Relaxed crystal structures

KCaF3 (R3c), relaxed in PBEsol:
{"group": "R3c", "cell": {"a": 6.178, "c": 15.1}, "sites": [["Ca", "6a", 0, 0, 0], ["K", "6a", 0, 0, 0.237], ["F", "18b", 0.0871, 0.3248, 0.0885]]}

KGeF3 (R3c), relaxed in PBEsol:
{"group": "R3c", "cell": {"a": 6.743, "c": 14.167}, "sites": [["Ge", "6a", 0, 0, 0], ["K", "6a", 0, 0, 0.2582], ["F", "18b", 0.1036, 0.4442, 0.09]]}

RbCaCl3 (R-3c), relaxed in r2SCAN:
{"group": "R-3c", "cell": {"a": 7.602, "c": 18.199}, "sites": [["Rb", "6a", 0, 0, 0.25], ["Ca", "6b", 0, 0, 0], ["Cl", "18e", 0.4372, 0, 0.25]]}
